Relaxed structures from a DFT study of these cases:
- a Ga vacancy near the interface of amorphous Al2O3 on amorphous InGaZnO4
- a Ga vacancy with added H near the interface of amorphous Al2O3 on amorphous InGaZnO4

They can include metastable forms and reference structures, such as a clean host or a free molecule. Learned potentials proposed many of the starting structures, and made any amorphous part.

A periodic cell (Al52Ga19HIn20O158Zn20, charge -1, net moment 1 μB), relaxed in r2SCAN:
270
Lattice="11 0 0 0 11 0 0 0 25.6374" pbc="T T T"
O 7.59 9.479 0.212
Ga 8.296 3.749 0.323
O 0.296 9.918 0.252
In 2.568 3.94 0.48
Zn 6.943 0.244 0.682
Zn 3.569 0.522 0.673
O 5.711 7.187 0.669
Ga 5.692 5.294 1.086
O 8.952 5.332 1.101
In 3.569 7.498 1.096
O 1.384 7.711 1.131
In 9.419 9.086 1.072
O 5.865 3.212 1.182
In 10.933 6.145 1.165
O 3.837 5.374 1.292
O 3.073 2.196 1.611
O 9.069 2.665 1.626
O 3.342 9.781 1.562
Zn 10.974 2.891 1.657
O 0.391 0.97 1.751
Zn 1.469 9.62 1.879
O 0.906 4.484 2.176
O 5.788 0.274 2.308
O 9.639 7.529 2.548
O 8.794 10.58 2.485
Ga 5.798 2.092 2.584
O 6.37 5.539 2.875
Zn 8.424 5.801 2.978
Ga 10.37 0.282 3.112
O 4.243 7.676 3.115
Ga 2.819 2.008 3.408
Zn 8.817 2.847 3.533
O 0.401 9.714 3.529
In 4.264 9.86 3.467
O 1.06 6.738 3.733
O 7.146 2.014 3.854
O 4.569 2.645 3.88
Zn 4.968 4.656 3.995
Ga 1.325 4.886 3.964
Ga 10.712 7.972 4.008
O 2.853 0.316 4.053
In 7.373 10.88 4.186
O 1.609 2.998 4.326
O 9.288 4.529 4.276
In 5.983 7.29 4.327
Zn 2.864 7.131 4.381
O 6.026 9.346 4.388
O 10.072 1.435 4.509
O 3.183 5.179 4.557
O 7.866 6.872 5.055
Zn 1.615 10.227 5.098
O 2.979 8.868 5.202
Ga 5.655 2.36 5.526
O 6.149 4.161 5.511
O 8.738 10.025 5.53
Zn 0.051 2.92 5.616
O 10.572 8.06 5.799
O 0.786 4.873 5.868
O 6.407 0.76 5.954
In 8.2 4.952 5.994
O 4.997 6.873 6.17
In 2.718 3.969 6.333
In 9.737 0.501 6.559
O 4.084 2.291 6.593
In 8.594 8.217 6.686
Zn 0.207 6.48 6.75
O 0.75 10.676 6.761
O 9.623 2.611 7.01
O 1.389 2.452 7.109
In 3.827 8.333 7.052
Zn 2.703 0.934 7.36
O 9.332 6.245 7.421
Zn 5.583 5.488 7.457
O 1.688 7.621 7.646
O 3.957 10.38 7.657
O 7.319 4.408 7.82
In 6.17 10.791 7.781
O 3.912 4.578 7.908
O 6.929 8.78 7.906
Ga 0.771 9.241 7.958
O 8.328 0.379 8.16
In 8.01 2.524 8.531
Ga 4.431 2.866 8.502
O 6.003 1.862 8.628
O 10.034 8.988 8.598
In 0.149 3.011 8.736
Zn 8.426 5.485 9.069
O 3.168 1.623 9.247
O 4.054 8.096 9.174
O 5.948 6.121 9.331
O 1.812 9.804 9.4
O 10.843 1.085 9.495
Zn 2.277 7.191 9.525
O 9.366 3.77 9.649
Ga 3.71 9.876 9.712
O 1.563 3.928 9.909
In 6.283 8.126 9.852
O 5.561 10.369 9.884
In 9.256 10.899 10.008
Zn 1.562 0.545 10.131
Ga 9.975 7.871 10.131
O 4.65 3.529 10.332
O 0.467 6.866 10.329
O 8.348 7.006 10.288
Zn 5.982 1.336 10.546
O 7.979 1.486 10.607
Ga 4.803 5.392 10.566
Ga 2.903 2.955 10.826
O 3.082 6.074 10.852
O 9.758 9.349 11.291
In 1.126 5.248 11.542
O 2.092 1.526 11.647
O 3.381 9.807 11.625
In 9.171 2.808 11.716
O 6.185 8.608 11.917
Zn 7.586 6.255 12.043
O 5.604 5.905 12.149
O 5.229 1.208 12.266
O 10.924 3.674 12.284
Zn 5.187 10.26 12.296
O 2.951 4.186 12.374
O 8.152 4.483 12.425
H 3.929 7.226 12.598
O 10.125 1.066 12.758
Ga 0.945 1.321 13.014
Ga 9.861 8.92 13.089
Ga 2.418 9.227 13.114
O 3.408 7.554 13.346
O 8.427 7.677 13.319
O 0.655 8.31 13.31
Zn 4.481 4.858 13.354
O 0.718 5.598 13.616
Ga 5.973 1.973 13.7
Ga 6.755 8.421 13.691
O 7.826 2.155 13.812
O 1.565 10.784 13.828
O 5.898 3.769 14.075
Al 0.08 4.022 14.061
Al 7.769 4.024 14.075
O 6.357 10.182 14.083
O 1.045 2.561 14.323
Al 0.753 7.034 14.545
O 9.565 9.919 14.591
In 9.352 1.032 14.782
O 9.473 3.857 14.855
O 7.492 5.56 15.042
O 3.179 9.28 15.009
O 4.178 5.729 15.226
Al 3.751 7.571 15.227
O 5.802 7.625 15.212
O 5.37 1.426 15.406
O 10.318 7.242 15.54
Al 1.989 10.458 15.545
O 2.08 6.829 15.634
Al 6.256 10.915 15.669
O 3.126 3.43 15.807
Al 5.856 5.727 15.809
Al 8.753 6.479 15.938
Al 2.512 5.095 16.023
Al 1.462 2.548 16.067
O 0.719 4.298 16.088
Al 9.911 8.96 16.053
O 7.894 0.304 16.243
O 2.273 1 16.28
O 0.549 9.673 16.337
Al 4.654 2.78 16.383
O 8.283 8.199 16.366
O 10.571 1.897 16.457
Al 9.852 3.597 16.658
O 5.761 4.141 16.775
O 5.607 9.747 16.8
Al 6.597 8.216 16.914
O 8.1 2.85 17.229
O 8.977 5.19 17.177
O 4.003 7.686 17.256
O 6.65 6.399 17.384
Al 7.311 4.387 17.594
O 2.805 10.191 17.712
Al 7.939 1.19 17.768
O 2.564 5.255 17.805
Al 4.254 9.319 17.83
O 4.332 1.965 17.911
O 1.586 2.6 18.039
Al 1.059 9.611 18.047
Al 2.685 1.067 18.115
Al 2.789 6.907 18.307
O 10.361 3.537 18.482
O 1.422 7.972 18.541
O 10.235 9.119 18.521
O 6.525 0.565 18.64
Al 10.931 1.811 18.618
Al 1.196 4.338 18.585
O 6.81 8.524 18.706
O 0.911 0.224 18.812
O 9.362 0.844 18.753
O 0.159 5.776 18.87
Al 7.248 6.808 19.139
Al 9.498 5.074 19.196
O 7.511 4.766 19.32
O 8.986 6.859 19.345
Al 10.739 7.467 19.255
Al 5.154 1.544 19.452
O 4.601 9.358 19.627
Al 9.517 10.318 19.631
Al 6.425 9.992 19.771
O 3.375 0.921 19.875
O 3.5 6.759 19.927
O 1.907 4.266 20.313
O 5.993 6.413 20.35
O 0.482 1.932 20.43
O 6.024 2.826 20.446
O 8.032 10.199 20.503
Al 1.01 0.216 20.701
Al 4.881 7.784 20.739
Al 6.195 4.646 20.773
O 2.113 9.779 20.845
O 5.601 0.375 20.867
O 9.808 4.724 20.93
Al 3.799 10.508 20.926
Al 2.98 5.493 21.034
O 0.152 7.503 20.987
O 10.483 10.374 21.065
Al 1.327 3.026 21.453
O 6.234 8.799 21.462
O 4.406 4.592 21.621
Al 6.622 1.678 21.812
Al 0.084 5.807 21.798
Al 1.702 8.191 21.768
O 3.643 8.235 22.012
O 1.855 6.286 22.143
Al 7.623 9.636 22.127
O 8.294 2.35 22.244
O 7.221 4.867 22.297
Al 8.907 4.206 22.379
O 1.026 0.484 22.52
O 2.717 2.474 22.483
O 0.457 3.98 22.632
O 3.894 10.948 22.747
Al 4.167 3.39 22.906
Al 10.64 10.255 22.859
O 7.008 0.113 23.005
O 9.087 9.089 22.982
O 5.638 2.424 23.119
O 9.812 5.962 23.075
Al 2.493 0.871 23.298
O 0.794 8.871 23.275
O 5.048 6.431 23.616
Al 4.16 7.896 23.643
Al 6.603 5.754 23.712
Al 5.37 10.823 23.735
Al 9.292 7.476 23.761
Al 8.725 1.732 23.869
O 10.023 0.541 24.179
O 9.327 3.555 24.203
O 7.598 7.164 24.2
Al 0.113 3.937 24.328
O 5.372 9.119 24.253
O 4.07 3.478 24.675
O 2.838 8.03 24.768
O 2.161 0.545 24.958
Al 5.726 2.649 25.019
Al 1.058 8.401 25.019
O 6.697 4.599 25.097
O 5.208 0.815 25.21
O 7.52 1.954 25.176
O 0.995 5.158 25.211
O 10.273 7.676 25.23
Al 6.568 8.216 25.21
O 0.59 2.583 25.355
Al 0.46 0.747 25.515

A periodic cell (Al52Ga19HIn20O158Zn20, charge -1, net moment 1 μB), relaxed in r2SCAN:
270
Lattice="11 0 0 0 11 0 0 0 25.6374" pbc="T T T"
O 7.592 9.483 0.243
Ga 8.294 3.735 0.298
O 0.292 9.916 0.257
In 2.584 3.943 0.493
Zn 6.874 0.236 0.621
Zn 3.614 0.516 0.693
O 5.728 7.182 0.656
O 8.981 5.321 1.043
Ga 5.705 5.296 1.085
In 10.961 6.134 1.14
In 3.598 7.516 1.087
O 1.403 7.703 1.118
In 9.424 9.087 1.102
O 5.886 3.231 1.179
O 3.85 5.389 1.315
O 3.097 2.2 1.62
O 9.064 2.661 1.608
Zn 10.97 2.881 1.646
O 3.361 9.758 1.571
O 0.416 0.966 1.748
Zn 1.493 9.62 1.847
O 5.642 0.311 2.167
O 0.917 4.463 2.176
O 9.684 7.492 2.543
Ga 5.812 2.081 2.562
O 8.859 10.508 2.615
O 6.422 5.561 2.874
Zn 8.462 5.757 2.899
Ga 10.438 0.287 3.138
O 4.372 7.71 3.103
Ga 2.884 1.998 3.416
In 4.383 9.897 3.436
Zn 8.839 2.816 3.524
O 0.461 9.693 3.514
O 1.147 6.711 3.704
O 7.156 1.956 3.827
O 4.628 2.665 3.888
Zn 5.035 4.683 4.006
Ga 1.363 4.855 3.958
Ga 10.791 7.929 3.975
O 2.954 0.318 4.108
O 9.287 4.531 4.228
O 1.667 2.972 4.338
Zn 2.963 7.111 4.319
In 6.109 7.361 4.309
O 6.176 9.442 4.376
In 7.615 10.926 4.401
O 10.072 1.466 4.478
O 3.233 5.162 4.558
Zn 1.688 10.121 5.025
O 7.961 6.946 5.103
O 3.086 8.82 5.179
Ga 5.729 2.362 5.52
O 6.204 4.169 5.537
Zn 0.092 2.796 5.607
O 0.813 4.829 5.848
O 10.709 8.06 5.765
O 8.904 10.126 5.834
In 8.282 5.006 5.961
O 6.657 0.902 6.088
O 5.108 6.797 6.114
In 2.763 3.964 6.316
O 4.12 2.264 6.546
Zn 0.343 6.473 6.717
In 8.745 8.216 6.746
O 1.002 10.652 6.766
In 3.981 8.262 7.002
In 9.952 0.41 7.069
Zn 2.761 0.847 7.079
O 1.462 2.452 7.118
O 9.705 2.538 7.09
Zn 5.644 5.352 7.374
O 9.469 6.229 7.392
O 4.225 10.354 7.398
O 1.855 7.555 7.621
O 7.437 4.447 7.802
In 6.381 10.808 7.831
O 7.006 8.772 7.915
Ga 0.94 9.155 7.897
O 3.957 4.475 7.966
O 8.369 0.374 8.492
In 8.026 2.562 8.53
Ga 4.331 2.704 8.521
O 10.19 8.928 8.457
O 6.008 1.913 8.644
In 0.226 3.044 8.724
Zn 8.564 5.524 9.021
O 3.269 1.174 9.07
O 4.179 8.294 9.134
O 10.862 0.988 9.249
O 5.901 6.077 9.268
Ga 3.845 10.203 9.298
O 1.953 9.734 9.383
O 9.466 3.83 9.633
Zn 2.344 7.438 9.622
In 6.257 8.1 9.786
Zn 1.574 0.554 9.979
O 1.626 3.826 9.992
O 5.592 10.481 9.998
Ga 10.014 7.962 10.062
O 8.373 7.072 10.193
Ga 4.654 5.297 10.322
O 4.501 3.404 10.381
O 0.482 6.939 10.36
In 9.311 0.215 10.46
Zn 5.933 1.516 10.591
O 7.893 1.779 10.666
O 3.103 6.148 10.794
Ga 2.845 3.025 11.218
O 9.761 9.373 11.274
O 2.107 1.391 11.595
In 1.128 5.299 11.558
In 9.17 3.044 11.681
H 3.795 8.683 11.662
O 3.422 9.576 11.8
O 6.015 8.396 11.905
O 5.601 5.803 12.044
Zn 7.714 6.443 11.982
Zn 5.254 10.346 12.241
O 5.164 1.312 12.313
O 10.991 3.623 12.303
O 10.076 1.015 12.402
O 8.225 4.697 12.44
O 2.734 4.172 12.625
Ga 0.877 1.222 12.922
Zn 3.804 5.705 13.007
Ga 9.817 8.973 13.092
O 8.345 7.814 13.275
Ga 2.329 9.079 13.309
O 0.533 8.29 13.431
O 3.273 7.469 13.468
O 0.512 5.633 13.626
Ga 5.892 2.205 13.698
O 7.778 2.256 13.692
Ga 6.625 8.389 13.717
O 1.515 10.731 13.809
O 5.952 4.035 14.024
O 6.276 10.178 14.013
Al 0.097 3.983 14.098
Al 7.846 4.121 14.054
O 0.76 2.319 14.358
O 9.537 10.077 14.537
Al 0.59 6.995 14.668
In 9.303 1.19 14.776
O 9.452 3.721 14.856
O 7.546 5.595 15.057
O 3.082 9.265 15.13
O 4.017 5.69 15.194
O 5.717 7.527 15.155
Al 5.747 5.377 15.31
Al 3.628 7.526 15.289
O 5.343 1.51 15.357
O 10.155 7.302 15.641
Al 1.879 10.461 15.563
Al 6.194 10.946 15.607
O 1.939 6.794 15.748
O 3.041 3.362 15.808
O 0.691 4.25 15.96
Al 2.454 5.044 16.019
Al 9.785 9.056 16.002
Al 1.384 2.497 16.078
O 7.819 0.401 16.181
Al 8.565 6.58 16.165
O 2.219 0.974 16.303
O 8.13 8.377 16.311
Al 4.567 2.768 16.42
O 0.433 9.717 16.362
O 10.506 1.891 16.556
Al 9.777 3.587 16.701
O 5.693 4.157 16.701
O 5.52 9.757 16.723
Al 6.446 8.164 16.872
O 8.024 2.901 17.235
O 9.008 5.179 17.204
O 3.994 7.672 17.264
O 6.862 6.413 17.376
Al 7.238 4.488 17.555
Al 7.872 1.224 17.754
O 2.509 5.209 17.807
Al 4.198 9.332 17.814
O 2.734 10.183 17.762
O 4.278 1.945 17.929
O 1.541 2.595 18.045
Al 2.619 1.05 18.147
Al 0.984 9.605 18.068
Al 2.737 6.88 18.28
O 10.337 3.543 18.506
O 1.38 7.959 18.527
O 6.468 0.56 18.619
Al 10.87 1.808 18.617
O 10.207 9.126 18.591
Al 1.174 4.313 18.658
O 6.698 8.525 18.677
O 0.847 0.229 18.83
O 9.285 0.859 18.759
O 0.15 5.762 18.939
Al 7.236 6.848 19.144
Al 9.461 5.071 19.201
O 7.477 4.763 19.315
O 8.97 6.87 19.346
Al 10.718 7.467 19.277
Al 5.111 1.54 19.466
O 4.547 9.373 19.621
Al 9.48 10.343 19.649
Al 6.375 9.996 19.753
O 3.321 0.925 19.901
O 3.466 6.75 19.904
O 1.921 4.236 20.338
O 5.966 6.42 20.332
O 0.45 1.945 20.442
O 5.994 2.826 20.437
O 7.985 10.169 20.481
Al 0.968 0.229 20.718
Al 4.846 7.786 20.71
Al 6.186 4.652 20.754
O 2.056 9.776 20.849
O 5.572 0.378 20.864
O 9.773 4.729 20.94
Al 3.745 10.493 20.924
Al 2.967 5.497 21.035
O 0.113 7.515 21.011
O 10.425 10.426 21.097
Al 1.32 3.008 21.476
O 6.192 8.796 21.46
O 4.396 4.604 21.622
Al 6.604 1.685 21.798
Al 0.058 5.805 21.797
Al 1.669 8.19 21.772
O 3.615 8.235 21.995
O 1.831 6.288 22.133
Al 7.597 9.622 22.112
O 8.277 2.348 22.234
O 7.206 4.873 22.287
Al 8.883 4.198 22.381
O 1.015 0.493 22.538
O 2.712 2.473 22.509
O 0.447 3.983 22.629
O 3.867 10.929 22.736
Al 4.159 3.404 22.905
Al 10.614 10.262 22.875
O 6.998 0.113 22.984
O 9.061 9.087 22.983
O 5.631 2.442 23.103
O 9.807 5.958 23.093
Al 2.488 0.867 23.316
O 0.774 8.877 23.281
O 5.039 6.443 23.612
Al 4.157 7.91 23.625
Al 6.593 5.764 23.701
Al 5.357 10.823 23.697
Al 9.291 7.478 23.765
Al 8.714 1.721 23.856
O 10.008 0.533 24.189
O 9.323 3.54 24.19
O 7.593 7.169 24.194
O 5.378 9.128 24.248
Al 0.11 3.931 24.323
O 4.076 3.504 24.677
O 2.842 8.048 24.759
O 2.175 0.537 24.98
Al 5.726 2.668 24.999
Al 1.058 8.405 25.015
O 6.698 4.601 25.079
O 5.191 0.835 25.15
O 7.508 1.952 25.16
O 1.014 5.143 25.203
O 10.27 7.682 25.237
Al 6.576 8.225 25.204
O 0.586 2.575 25.348
Al 0.468 0.743 25.517

A periodic cell (Al52Ga19HIn20O158Zn20), relaxed in r2SCAN:
270
Lattice="11 0 0 0 11 0 0 0 25.6374" pbc="T T T"
O 7.591 9.477 0.22
Ga 8.314 3.742 0.305
O 0.297 9.916 0.253
In 2.587 3.943 0.486
Zn 6.952 0.242 0.692
Zn 3.57 0.528 0.683
O 5.733 7.185 0.678
Ga 5.706 5.294 1.079
O 8.983 5.322 1.081
In 3.597 7.509 1.081
O 1.406 7.713 1.131
In 9.422 9.086 1.06
O 5.863 3.22 1.182
In 10.959 6.144 1.158
O 3.852 5.381 1.311
O 3.09 2.196 1.637
O 9.085 2.663 1.62
Zn 10.988 2.893 1.639
O 3.35 9.802 1.6
O 0.409 0.972 1.748
Zn 1.473 9.624 1.862
O 0.927 4.475 2.173
O 5.822 0.28 2.353
O 9.624 7.531 2.543
O 8.791 10.592 2.478
Ga 5.799 2.109 2.582
O 6.398 5.544 2.881
Zn 8.444 5.794 2.932
Ga 10.368 0.3 3.091
O 4.292 7.688 3.1
Ga 2.829 2.014 3.431
Zn 8.836 2.868 3.516
O 0.385 9.716 3.503
In 4.266 9.871 3.502
O 1.039 6.728 3.707
O 7.149 2.078 3.85
O 4.583 2.675 3.889
Zn 4.978 4.684 3.977
Ga 1.326 4.883 3.959
Ga 10.702 7.971 3.993
O 2.879 0.345 4.146
In 7.373 10.908 4.156
O 9.323 4.552 4.26
Zn 2.863 7.121 4.285
In 6.024 7.314 4.313
O 1.619 3.008 4.35
O 10.089 1.455 4.496
O 3.192 5.186 4.547
O 6.022 9.375 4.459
Zn 1.585 10.166 5.048
O 7.896 6.907 5.08
O 2.953 8.827 5.151
Ga 5.676 2.397 5.516
O 8.737 10.052 5.529
Zn 0.074 2.961 5.628
O 6.141 4.214 5.558
O 10.616 8.114 5.79
O 6.516 0.85 5.949
O 0.817 4.912 5.876
In 8.272 4.993 5.981
O 5.018 6.825 6.138
In 2.749 4.021 6.341
In 9.753 0.542 6.511
O 4.083 2.299 6.567
Zn 0.276 6.537 6.745
In 8.632 8.245 6.684
O 0.81 10.732 6.741
O 9.658 2.643 7.005
In 3.842 8.276 6.983
Zn 2.674 0.917 7.089
O 1.426 2.514 7.134
O 4.089 10.37 7.342
Zn 5.619 5.379 7.355
O 9.403 6.28 7.412
O 1.722 7.679 7.644
In 6.294 10.81 7.709
O 7.395 4.452 7.813
O 6.985 8.809 7.924
Ga 0.79 9.29 7.936
O 3.951 4.504 7.97
O 8.38 0.42 8.142
In 8.035 2.553 8.515
Ga 4.34 2.724 8.531
O 6.019 1.904 8.619
O 10.061 9.034 8.588
In 0.191 3.028 8.756
Zn 8.526 5.507 9.041
O 3.237 1.2 9.083
O 4.082 8.326 9.132
O 5.85 6.151 9.202
Ga 3.78 10.258 9.246
O 1.88 9.795 9.392
O 10.861 1.104 9.509
O 9.41 3.79 9.646
Zn 2.284 7.505 9.619
In 6.195 8.151 9.81
O 5.572 10.472 9.839
O 1.616 3.813 10.013
In 9.273 10.913 9.993
Zn 1.567 0.577 10.116
Ga 9.95 7.903 10.116
O 8.316 7.03 10.23
O 4.506 3.428 10.345
Ga 4.671 5.328 10.329
O 0.465 6.934 10.331
Zn 6.017 1.376 10.552
O 8 1.513 10.579
O 3.059 6.171 10.739
Ga 2.88 3.026 11.191
O 9.749 9.37 11.282
In 1.133 5.313 11.534
H 3.769 8.744 11.642
O 2.177 1.419 11.695
In 9.204 2.795 11.71
O 3.376 9.617 11.827
O 5.611 5.792 11.921
O 5.988 8.585 11.899
Zn 7.586 6.278 11.981
O 5.207 1.32 12.271
O 10.954 3.684 12.283
O 8.282 4.563 12.39
Zn 5.195 10.384 12.361
O 2.838 4.264 12.555
O 10.144 1.072 12.744
Zn 3.973 5.75 12.989
Ga 0.969 1.231 13.054
Ga 9.791 8.937 13.09
O 8.322 7.741 13.207
Ga 2.327 9.093 13.345
O 0.551 8.284 13.411
O 3.308 7.459 13.465
O 0.607 5.629 13.62
Ga 5.911 2.192 13.694
O 7.784 2.219 13.688
Ga 6.655 8.41 13.685
O 1.562 10.73 13.913
O 5.989 4.014 14.044
Al 7.893 4.075 14.039
Al 0.135 4.004 14.098
O 6.303 10.188 14.053
O 1.07 2.51 14.318
O 9.52 9.976 14.561
Al 0.626 6.994 14.655
In 9.308 1.106 14.764
O 9.505 3.715 14.837
O 7.589 5.57 15.034
O 5.755 7.546 15.144
O 3.156 9.25 15.127
O 4.076 5.694 15.189
Al 5.8 5.343 15.33
Al 3.713 7.525 15.306
O 5.357 1.498 15.356
O 10.194 7.258 15.632
Al 6.219 10.945 15.637
O 1.997 6.808 15.715
Al 1.97 10.437 15.66
O 3.102 3.395 15.86
O 0.714 4.28 16.021
Al 2.495 5.06 16.03
Al 9.83 9.006 16.022
Al 1.451 2.525 16.085
O 7.847 0.38 16.199
Al 8.599 6.546 16.157
O 2.279 0.995 16.319
O 8.181 8.332 16.345
Al 4.61 2.753 16.439
O 0.477 9.681 16.377
O 10.576 1.882 16.479
Al 9.835 3.574 16.679
O 5.742 4.129 16.714
O 5.557 9.746 16.748
Al 6.489 8.151 16.876
O 8.076 2.877 17.229
O 9.036 5.156 17.206
O 4.031 7.66 17.277
O 6.878 6.386 17.369
Al 7.284 4.455 17.562
O 2.757 10.157 17.711
Al 7.913 1.21 17.763
O 2.538 5.227 17.817
Al 4.234 9.319 17.829
O 4.322 1.928 17.945
O 1.578 2.59 18.061
Al 1.005 9.584 18.086
Al 2.657 1.05 18.157
Al 2.783 6.881 18.311
O 10.368 3.519 18.499
O 1.412 7.943 18.549
O 6.512 0.55 18.637
Al 10.918 1.796 18.63
Al 1.202 4.311 18.644
O 10.233 9.106 18.601
O 9.339 0.838 18.746
O 6.728 8.504 18.687
O 0.898 0.215 18.833
O 0.167 5.746 18.946
Al 7.256 6.821 19.142
Al 9.481 5.042 19.205
O 7.504 4.737 19.321
Al 10.734 7.447 19.282
O 8.992 6.846 19.355
Al 5.147 1.52 19.481
O 4.571 9.36 19.629
Al 9.502 10.328 19.654
Al 6.406 9.977 19.762
O 3.354 0.899 19.905
O 3.499 6.74 19.929
O 1.936 4.237 20.34
O 5.993 6.399 20.339
O 0.477 1.928 20.448
O 6.013 2.807 20.463
O 8.012 10.17 20.498
Al 0.999 0.212 20.723
Al 4.88 7.771 20.724
Al 6.207 4.633 20.762
O 5.596 0.355 20.878
O 9.792 4.704 20.946
O 2.087 9.764 20.859
Al 3.782 10.477 20.946
Al 2.993 5.481 21.049
O 0.139 7.491 21.016
O 10.458 10.4 21.093
Al 1.34 3.003 21.475
O 6.222 8.779 21.463
O 4.418 4.588 21.64
Al 6.619 1.661 21.819
Al 0.08 5.778 21.809
Al 1.698 8.184 21.782
O 3.643 8.233 22.005
O 1.853 6.283 22.139
Al 7.614 9.617 22.127
O 8.288 2.335 22.249
O 7.216 4.856 22.301
Al 8.891 4.183 22.386
O 1.028 0.479 22.542
O 2.728 2.459 22.504
O 0.477 3.982 22.636
O 3.895 10.929 22.764
Al 4.177 3.379 22.914
Al 10.631 10.25 22.875
O 7.015 0.102 23.011
O 9.082 9.077 22.988
O 5.637 2.397 23.134
O 9.82 5.943 23.095
Al 2.5 0.858 23.313
O 0.791 8.866 23.283
O 5.05 6.436 23.636
Al 4.17 7.907 23.636
Al 6.604 5.752 23.71
Al 5.377 10.825 23.746
Al 9.301 7.464 23.764
Al 8.719 1.711 23.87
O 10.02 0.53 24.194
O 9.335 3.537 24.2
O 7.605 7.157 24.2
Al 0.12 3.939 24.326
O 5.383 9.12 24.258
O 4.082 3.478 24.686
O 2.851 8.048 24.768
O 2.168 0.537 24.973
Al 5.732 2.643 25.025
Al 1.067 8.401 25.019
O 6.711 4.598 25.099
O 5.217 0.807 25.235
O 7.524 1.95 25.185
O 1.014 5.154 25.211
O 10.284 7.671 25.235
Al 6.579 8.212 25.206
O 0.601 2.582 25.349
Al 0.463 0.746 25.51
